Relaxed structures from a DFT study of atomic Co adsorbed on Al/Co-terminated CoAl(110)

They can include metastable forms and reference structures, such as a clean host or a free molecule. Learned potentials proposed many of the starting structures, and made any amorphous part.

A slab (Al32Co33, net moment 4.5 μB), relaxed in rev-vdW-DF2 with the first 32 atoms held:
65
Lattice="9.8332 0 0 -3.2777 9.2708 0 0 0 20" pbc="T T F"
Al 0 0 6
Co 2.458 0 6
Al 4.917 0 6
Co 7.375 0 6
Co -0.819 2.318 6
Al 1.639 2.318 6
Co 4.097 2.318 6
Al 6.555 2.318 6
Al -1.639 4.635 6
Co 0.819 4.635 6
Al 3.278 4.635 6
Co 5.736 4.635 6
Co -2.458 6.953 6
Al 0 6.953 6
Co 2.458 6.953 6
Al 4.917 6.953 6
Co 0.819 1.159 8.007
Al 3.278 1.159 8.007
Co 5.736 1.159 8.007
Al 8.194 1.159 8.007
Al 0 3.477 8.007
Co 2.458 3.477 8.007
Al 4.917 3.477 8.007
Co 7.375 3.477 8.007
Co -0.819 5.794 8.007
Al 1.639 5.794 8.007
Co 4.097 5.794 8.007
Al 6.555 5.794 8.007
Al -1.639 8.112 8.007
Co 0.819 8.112 8.007
Al 3.278 8.112 8.007
Co 5.736 8.112 8.007
Al -0.001 0 10.018
Al 4.927 0.014 10
Co 7.375 0.002 9.998
Al 1.639 2.318 10.01
Co 4.099 2.318 9.998
Al 6.555 2.318 10.018
Co 9.012 2.317 9.998
Co 0.809 4.644 10.017
Al 3.278 4.635 10.017
Co 5.736 4.634 9.998
Al 8.184 4.621 9.999
Co -2.447 6.947 10.016
Al 0 6.953 10.008
Co 2.447 6.96 10.017
Al 4.916 6.953 10.01
Co -0.809 9.262 10.017
Co 0.817 1.176 11.934
Co 5.733 1.154 11.939
Co 2.462 3.459 11.934
Co 7.378 3.482 11.939
Co 4.115 5.797 11.934
Co 5.718 8.109 11.934
Co -0.828 5.783 11.982
Co 0.828 8.123 11.983
Al 3.271 1.164 12.147
Al 8.194 1.16 12.139
Al 0.007 3.472 12.148
Al 4.918 3.476 12.139
Al 6.548 5.8 12.146
Al 3.285 8.107 12.147
Al 1.694 5.755 12.158
Al -1.695 8.151 12.157
Co -0.002 6.953 13.669

A slab (Al32Co33, net moment 3.8 μB), relaxed in rev-vdW-DF2 with the first 32 atoms held:
65
Lattice="9.8332 0 0 -3.2777 9.2708 0 0 0 20" pbc="T T F"
Al 0 0 6
Co 2.458 0 6
Al 4.917 0 6
Co 7.375 0 6
Co -0.819 2.318 6
Al 1.639 2.318 6
Co 4.097 2.318 6
Al 6.555 2.318 6
Al -1.639 4.635 6
Co 0.819 4.635 6
Al 3.278 4.635 6
Co 5.736 4.635 6
Co -2.458 6.953 6
Al 0 6.953 6
Co 2.458 6.953 6
Al 4.917 6.953 6
Co 0.819 1.159 8.007
Al 3.278 1.159 8.007
Co 5.736 1.159 8.007
Al 8.194 1.159 8.007
Al 0 3.477 8.007
Co 2.458 3.477 8.007
Al 4.917 3.477 8.007
Co 7.375 3.477 8.007
Co -0.819 5.794 8.007
Al 1.639 5.794 8.007
Co 4.097 5.794 8.007
Al 6.555 5.794 8.007
Al -1.639 8.112 8.007
Co 0.819 8.112 8.007
Al 3.278 8.112 8.007
Co 5.736 8.112 8.007
Al 0.016 0.002 10.008
Al 4.919 -0.001 10.044
Co 7.392 0.024 9.973
Co -0.819 2.318 9.985
Al 1.642 2.302 10.008
Co 4.097 2.318 10.007
Al 6.552 2.333 10.008
Co 0.803 4.611 9.973
Al 3.275 4.636 10.043
Al 8.179 4.633 10.008
Co 5.715 4.651 10.01
Co -2.458 6.953 10.007
Al 0.002 6.951 10.044
Co 2.459 6.953 9.996
Al 4.916 6.956 10.043
Co -0.798 9.256 10.01
Co 0.846 1.14 11.934
Co 5.749 1.23 11.942
Co 2.445 3.406 11.942
Co 7.348 3.496 11.934
Co -0.883 5.758 11.942
Co 5.798 8.148 11.942
Al 1.529 5.64 12.017
Al 3.387 8.267 12.018
Al 8.226 1.204 12.137
Al -0.032 3.431 12.136
Co 4.003 5.861 12.063
Co 0.913 8.046 12.064
Al 3.304 1.117 12.155
Al 4.89 3.52 12.156
Al 6.505 5.806 12.156
Al -1.59 8.101 12.155
Co 2.46 6.952 13.641

A slab (Al32Co33, net moment 3.8 μB), relaxed in rev-vdW-DF2 with the first 32 atoms held:
65
Lattice="9.8332 0 0 -3.2777 9.2708 0 0 0 20" pbc="T T F"
Al 0 0 6
Co 2.458 0 6
Al 4.917 0 6
Co 7.375 0 6
Co -0.819 2.318 6
Al 1.639 2.318 6
Co 4.097 2.318 6
Al 6.555 2.318 6
Al -1.639 4.635 6
Co 0.819 4.635 6
Al 3.278 4.635 6
Co 5.736 4.635 6
Co -2.458 6.953 6
Al 0 6.953 6
Co 2.458 6.953 6
Al 4.917 6.953 6
Co 0.819 1.159 8.007
Al 3.278 1.159 8.007
Co 5.736 1.159 8.007
Al 8.194 1.159 8.007
Al 0 3.477 8.007
Co 2.458 3.477 8.007
Al 4.917 3.477 8.007
Co 7.375 3.477 8.007
Co -0.819 5.794 8.007
Al 1.639 5.794 8.007
Co 4.097 5.794 8.007
Al 6.555 5.794 8.007
Al -1.639 8.112 8.007
Co 0.819 8.112 8.007
Al 3.278 8.112 8.007
Co 5.736 8.112 8.007
Co 2.458 0.003 10.002
Al 4.917 0 10.027
Co 7.376 -0.001 10.005
Al 9.83 0 10.023
Al 1.641 2.324 10.01
Co 4.101 2.315 9.994
Al 6.556 2.317 10.027
Co 9.012 2.319 10.002
Co 0.808 4.643 9.999
Al 3.272 4.632 10.01
Co 5.733 4.635 10.002
Al 8.185 4.625 10.008
Co -2.451 6.948 10.003
Al 0.006 6.965 10.008
Co 2.456 6.955 10.002
Al 4.915 6.956 10.022
Co 0.819 1.19 11.932
Co 2.462 3.474 11.934
Co 4.068 5.784 11.932
Co 5.738 1.157 11.951
Co 7.388 3.485 11.954
Co -0.783 5.768 11.951
Co 0.816 8.097 11.954
Co 5.72 8.123 11.954
Al 3.284 1.167 12.137
Al 8.194 1.167 12.147
Al 4.911 3.468 12.136
Al 6.493 5.791 12.116
Al 3.27 8.109 12.147
Al -1.656 8.172 12.115
Al 0.019 3.478 12.154
Al 1.643 5.776 12.154
Co -1.717 6.43 13.778
